Relaxed surfaces of Rb2BaSiO4 (C2/m)

Miller indices refer to the conventional cell with roughly a = 7.7 Å, b = 9.2 Å, c = 7.9 Å, beta = 93.5°. A slab's termination, or an adsorbate's site, needn't be the most stable one. Unless it was free, the lattice is the bulk crystal's, which may come from another functional.

A (11-1) slab (6 Ba, 24 O, 12 Rb and 6 Si atoms), relaxed in LDA with the first 16 atoms held:
48
Lattice="5.9231 0 0 -1.4144 9.8062 0 0 0 30.026" pbc="T T F"
Rb 0.593 5.884 12.886
Rb 3.481 3.846 13.648
O 3.414 6.995 13.631
Ba -0.647 8.96 13.98
O 5.25 1.283 14.064
O 0.484 3.707 14.122
O 1.814 1.494 14.917
Si 0.367 2.286 14.865
O 1.367 7.936 15.109
Si 2.814 7.144 15.161
O 2.697 5.723 15.904
Ba 3.828 0.47 16.046
O 3.854 8.148 15.962
O -0.233 2.436 16.395
Rb -0.3 5.585 16.378
Rb 2.589 3.546 17.14
Rb 1.575 2.665 8.249
O 4.793 3.583 8.807
Ba 0.261 5.858 9.038
Rb 4.409 0.664 9.114
O 4.76 7.941 9.182
O 1.683 0.445 9.447
O 2.493 4.774 9.773
Si 3.892 3.953 10.137
Si -0.264 8.911 10.161
O 0.947 7.929 10.719
O 3.562 2.638 11.01
O 4.841 5.014 10.991
Ba 3.275 7.063 11.093
O -1.242 9.311 11.437
Rb 0.588 2.413 11.531
Rb 3.484 0.416 12.292
Rb -0.303 9.014 17.734
Rb 2.593 7.017 18.495
O 4.423 0.119 18.589
Ba -0.094 2.368 18.933
O 4.264 4.416 19.035
O -0.381 6.793 19.015
O 2.234 1.501 19.307
Si 3.445 0.519 19.865
Si -0.711 5.478 19.889
O 0.688 4.656 20.253
O 1.498 8.986 20.578
O 4.344 1.489 20.844
Rb -1.228 8.767 20.911
Ba 2.92 3.572 20.988
O 4.311 5.847 21.219
Rb 1.606 6.766 21.777

A (001) slab (4 Ba, 16 O, 8 Rb and 4 Si atoms), relaxed in LDA with the first 14 atoms held:
32
Lattice="5.9231 0 0 -0.914 5.8521 0 0 0 32.4428" pbc="T T F"
O 2.228 0.53 13.556
O 0.18 2.283 13.556
O 4.75 5.549 13.836
Rb 3.002 3.507 14.093
Si 0.78 0.912 14.252
O 0.897 1.048 15.85
Rb 3.895 0.723 16.221
Rb 0.113 3.96 16.221
O 3.111 3.635 16.593
Si 3.228 3.771 18.19
Rb 1.006 1.175 18.35
O 4.268 4.986 18.607
O 3.828 2.4 18.887
O 1.78 4.152 18.887
Rb 4.263 0.795 8.235
O 3.051 3.945 8.62
Rb 1.286 2.118 9.654
Si 3.798 4.053 10.044
O 4.701 5.437 10.212
O 4.763 2.747 10.327
O 2.698 4.124 11.288
Ba 4.258 0.881 12.09
Ba 0.298 4.324 12.114
Ba 3.71 0.359 20.329
Ba -0.25 3.801 20.353
O 1.31 0.559 21.155
O 5.169 1.936 22.115
O 4.317 5.098 22.231
Si 0.211 0.63 22.399
Rb 2.722 2.565 22.788
O 0.958 0.738 23.822
Rb -0.255 3.888 24.208
